Relaxed structures: LuCuSSe

In LuCuSSe, every Cu atom was replaced by Li, Ag or Au. Each began in the structure of LuCuSSe, and the atoms and the lattice relaxed within its symmetry.

LuCuSSe (C2/m), relaxed in PBEsol (GPAW):
{"group": "C2/m", "cell": {"a": 13.984, "b": 3.843, "c": 6.724, "beta": 115.71}, "sites": [["Cu", "4i", 0.0688, 0, 0.4022], ["Lu", "4i", 0.2484, 0.5, 0.7384], ["S", "4i", 0.1298, 0.5, 0.3077], ["Se", "4i", 0.1228, 0, 0.8054]]}

LuLiSSe (C2/m), relaxed in r2SCAN (VASP):
{"group": "C2/m", "cell": {"a": 14.857, "b": 3.902, "c": 6.87, "beta": 114.31}, "sites": [["Li", "4i", 0.0504, 0, 0.7571], ["Lu", "4i", 0.2465, 0, 0.2431], ["S", "4i", 0.1398, 0.5, 0.9786], ["Se", "4i", 0.1326, 0, 0.4831]]}

LuAgSSe (C2/m), relaxed in r2SCAN (VASP):
{"group": "C2/m", "cell": {"a": 15.364, "b": 3.995, "c": 6.945, "beta": 115.47}, "sites": [["Ag", "4i", 0.0489, 0, 0.3572], ["Lu", "4i", 0.2479, 0.5, 0.7395], ["S", "4i", 0.1472, 0.5, 0.3149], ["Se", "4i", 0.1377, 0, 0.8144]]}
